Relaxed structures from a DFT study of a single Ge adatom on bare Ge(100), with buckled dimers (p(2×2))

They can include metastable forms and reference structures, such as a clean host or a free molecule. Learned potentials proposed many of the starting structures, and made any amorphous part.

A clean slab (Ge56H16), relaxed in r2SCAN+rVV10 with the first 32 atoms held:
72
Lattice="11.3135 0 0 0 11.3135 0 0 0 25.2" pbc="T T F"
H 3.683 0.842 2.007
H 9.322 0.855 2
H 4.815 1.974 2.007
H 10.459 1.992 2
H 0.855 3.665 2
H 6.499 3.683 2.007
H 1.992 4.802 2
H 7.63 4.815 2.007
H 3.665 6.511 2
H 9.34 6.499 2.007
H 4.802 7.649 2
H 10.472 7.63 2.007
H 0.842 9.34 2.007
H 6.511 9.322 2
H 1.974 10.472 2.007
H 7.649 10.459 2
Ge 2.828 0 2.938
Ge 8.485 0 2.938
Ge 0 2.828 2.938
Ge 5.657 2.828 2.938
Ge 2.828 5.657 2.938
Ge 8.485 5.657 2.938
Ge 0 8.485 2.938
Ge 5.657 8.485 2.938
Ge 1.414 1.414 4.353
Ge 7.071 1.414 4.353
Ge 4.243 4.242 4.353
Ge 9.899 4.242 4.353
Ge 1.414 7.071 4.353
Ge 7.071 7.071 4.353
Ge 4.243 9.899 4.353
Ge 9.899 9.899 4.353
Ge 11.307 0.007 5.761
Ge 8.532 2.781 5.758
Ge 2.781 2.876 5.758
Ge 0.007 5.65 5.761
Ge 5.65 5.664 5.761
Ge 2.876 8.438 5.758
Ge 8.438 8.532 5.758
Ge 5.664 11.307 5.761
Ge 4.217 1.44 7.078
Ge 7.096 4.217 7.078
Ge 9.874 7.096 7.078
Ge 1.44 9.874 7.078
Ge 9.922 1.391 7.263
Ge 1.391 4.266 7.263
Ge 4.266 7.048 7.263
Ge 7.048 9.922 7.263
Ge 2.828 0 8.465
Ge 5.657 2.828 8.465
Ge 8.485 5.657 8.465
Ge 0 8.485 8.465
Ge 8.485 0 8.721
Ge 0 2.828 8.721
Ge 2.828 5.657 8.721
Ge 5.657 8.485 8.721
Ge 1.567 1.445 10.058
Ge 7.102 1.567 10.058
Ge 4.212 4.09 10.058
Ge 9.747 4.212 10.058
Ge 7.223 7.102 10.058
Ge 1.445 7.223 10.058
Ge 9.869 9.747 10.058
Ge 4.09 9.868 10.058
Ge 4.962 0.695 10.84
Ge 6.352 4.962 10.84
Ge 10.618 6.352 10.84
Ge 0.695 10.618 10.84
Ge 3.271 2.386 11.669
Ge 8.043 3.271 11.669
Ge 8.927 8.043 11.669
Ge 2.386 8.927 11.669

A clean slab (Ge56H16), relaxed in rev-vdW-DF2 with the first 32 atoms held:
72
Lattice="11.3135 0 0 0 11.3135 0 0 0 25.2" pbc="T T F"
H 3.683 0.842 2.007
H 9.322 0.855 2
H 4.815 1.974 2.007
H 10.459 1.992 2
H 0.855 3.665 2
H 6.499 3.683 2.007
H 1.992 4.802 2
H 7.63 4.815 2.007
H 3.665 6.511 2
H 9.34 6.499 2.007
H 4.802 7.649 2
H 10.472 7.63 2.007
H 0.842 9.34 2.007
H 6.511 9.322 2
H 1.974 10.472 2.007
H 7.649 10.459 2
Ge 2.828 0 2.938
Ge 8.485 0 2.938
Ge 0 2.828 2.938
Ge 5.657 2.828 2.938
Ge 2.828 5.657 2.938
Ge 8.485 5.657 2.938
Ge 0 8.485 2.938
Ge 5.657 8.485 2.938
Ge 1.414 1.414 4.353
Ge 7.071 1.414 4.353
Ge 4.243 4.242 4.353
Ge 9.899 4.242 4.353
Ge 1.414 7.071 4.353
Ge 7.071 7.071 4.353
Ge 4.243 9.899 4.353
Ge 9.899 9.899 4.353
Ge 11.309 0.004 5.793
Ge 8.531 2.782 5.796
Ge 2.782 2.874 5.796
Ge 0.004 5.652 5.793
Ge 5.652 5.661 5.793
Ge 2.874 8.439 5.796
Ge 8.439 8.531 5.796
Ge 5.661 11.309 5.793
Ge 4.219 1.438 7.155
Ge 7.095 4.219 7.155
Ge 9.876 7.095 7.155
Ge 1.438 9.876 7.155
Ge 9.926 1.388 7.321
Ge 1.388 4.269 7.321
Ge 4.269 7.045 7.321
Ge 7.045 9.925 7.321
Ge 2.828 0 8.581
Ge 5.657 2.828 8.581
Ge 8.485 5.657 8.581
Ge 0 8.485 8.581
Ge 8.485 0 8.807
Ge 0 2.828 8.807
Ge 2.828 5.657 8.807
Ge 5.657 8.485 8.807
Ge 1.568 1.466 10.194
Ge 7.122 1.568 10.194
Ge 4.191 4.089 10.194
Ge 9.745 4.191 10.194
Ge 7.225 7.122 10.194
Ge 1.466 7.225 10.194
Ge 9.848 9.745 10.194
Ge 4.089 9.848 10.194
Ge 4.961 0.695 10.992
Ge 6.352 4.961 10.992
Ge 10.618 6.352 10.992
Ge 0.695 10.618 10.992
Ge 3.248 2.409 11.872
Ge 8.065 3.248 11.872
Ge 8.905 8.065 11.872
Ge 2.409 8.905 11.872

A clean slab (Ge56H16), relaxed in PBEsol with the first 32 atoms held:
72
Lattice="11.3135 0 0 0 11.3135 0 0 0 25.2" pbc="T T F"
H 3.683 0.842 2.007
H 9.322 0.855 2
H 4.815 1.974 2.007
H 10.459 1.992 2
H 0.855 3.665 2
H 6.499 3.683 2.007
H 1.992 4.802 2
H 7.63 4.815 2.007
H 3.665 6.511 2
H 9.34 6.499 2.007
H 4.802 7.649 2
H 10.472 7.63 2.007
H 0.842 9.34 2.007
H 6.511 9.322 2
H 1.974 10.472 2.007
H 7.649 10.459 2
Ge 2.828 0 2.938
Ge 8.485 0 2.938
Ge 0 2.828 2.938
Ge 5.657 2.828 2.938
Ge 2.828 5.657 2.938
Ge 8.485 5.657 2.938
Ge 0 8.485 2.938
Ge 5.657 8.485 2.938
Ge 1.414 1.414 4.353
Ge 7.071 1.414 4.353
Ge 4.243 4.242 4.353
Ge 9.899 4.242 4.353
Ge 1.414 7.071 4.353
Ge 7.071 7.071 4.353
Ge 4.243 9.899 4.353
Ge 9.899 9.899 4.353
Ge 11.308 0.005 5.764
Ge 8.535 2.778 5.763
Ge 2.778 2.878 5.763
Ge 0.005 5.652 5.764
Ge 5.652 5.662 5.764
Ge 2.878 8.435 5.763
Ge 8.435 8.535 5.763
Ge 5.662 11.308 5.764
Ge 4.215 1.442 7.088
Ge 7.098 4.215 7.088
Ge 9.872 7.098 7.088
Ge 1.442 9.872 7.088
Ge 9.925 1.388 7.271
Ge 1.388 4.269 7.271
Ge 4.269 7.045 7.271
Ge 7.045 9.925 7.271
Ge 2.828 0 8.483
Ge 5.657 2.828 8.483
Ge 8.485 5.657 8.483
Ge 0 8.485 8.483
Ge 8.485 0 8.731
Ge 0 2.828 8.731
Ge 2.828 5.657 8.731
Ge 5.657 8.485 8.731
Ge 1.573 1.456 10.075
Ge 7.113 1.573 10.075
Ge 4.201 4.083 10.075
Ge 9.74 4.201 10.075
Ge 7.23 7.113 10.075
Ge 1.456 7.23 10.075
Ge 9.858 9.74 10.075
Ge 4.083 9.858 10.075
Ge 4.951 0.706 10.827
Ge 6.363 4.951 10.827
Ge 10.607 6.363 10.827
Ge 0.706 10.607 10.827
Ge 3.271 2.386 11.702
Ge 8.043 3.271 11.702
Ge 8.927 8.043 11.702
Ge 2.386 8.927 11.702

A clean slab (Ge56H16), relaxed in PBEsol with the first 32 atoms held:
72
Lattice="11.3135 0 0 0 11.3135 0 0 0 25.2" pbc="T T F"
H 3.683 0.842 2.007
H 9.322 0.855 2
H 4.815 1.974 2.007
H 10.459 1.992 2
H 0.855 3.665 2
H 6.499 3.683 2.007
H 1.992 4.802 2
H 7.63 4.815 2.007
H 3.665 6.511 2
H 9.34 6.499 2.007
H 4.802 7.649 2
H 10.472 7.63 2.007
H 0.842 9.34 2.007
H 6.511 9.322 2
H 1.974 10.472 2.007
H 7.649 10.459 2
Ge 2.828 0 2.938
Ge 8.485 0 2.938
Ge 0 2.828 2.938
Ge 5.657 2.828 2.938
Ge 2.828 5.657 2.938
Ge 8.485 5.657 2.938
Ge 0 8.485 2.938
Ge 5.657 8.485 2.938
Ge 1.414 1.414 4.353
Ge 7.071 1.414 4.353
Ge 4.243 4.242 4.353
Ge 9.899 4.242 4.353
Ge 1.414 7.071 4.353
Ge 7.071 7.071 4.353
Ge 4.243 9.899 4.353
Ge 9.899 9.899 4.353
Ge 8.54 2.777 5.765
Ge 2.777 2.883 5.765
Ge 5.653 5.653 5.769
Ge 11.309 5.653 5.769
Ge 2.883 8.434 5.765
Ge 8.434 8.54 5.765
Ge 5.653 11.31 5.769
Ge 11.31 11.309 5.769
Ge 4.15 1.39 7.094
Ge 7.047 4.15 7.094
Ge 9.807 7.047 7.094
Ge 1.39 9.807 7.094
Ge 9.947 1.403 7.268
Ge 1.403 4.29 7.268
Ge 4.29 7.06 7.268
Ge 7.06 9.947 7.268
Ge 5.601 2.755 8.505
Ge 8.412 5.601 8.505
Ge 11.258 8.412 8.505
Ge 2.755 11.258 8.505
Ge 8.512 0.025 8.726
Ge 0.025 2.855 8.726
Ge 2.855 5.681 8.726
Ge 5.681 8.512 8.726
Ge 1.634 1.557 10.103
Ge 7.213 1.634 10.103
Ge 4.287 4.155 10.054
Ge 9.812 4.287 10.054
Ge 7.291 7.213 10.103
Ge 1.557 7.291 10.103
Ge 9.944 9.812 10.054
Ge 4.155 9.944 10.054
Ge 5.045 0.795 10.805
Ge 6.452 5.045 10.805
Ge 10.702 6.452 10.805
Ge 0.795 10.702 10.805
Ge 3.364 2.468 11.703
Ge 8.125 3.364 11.703
Ge 9.021 8.125 11.703
Ge 2.468 9.021 11.703
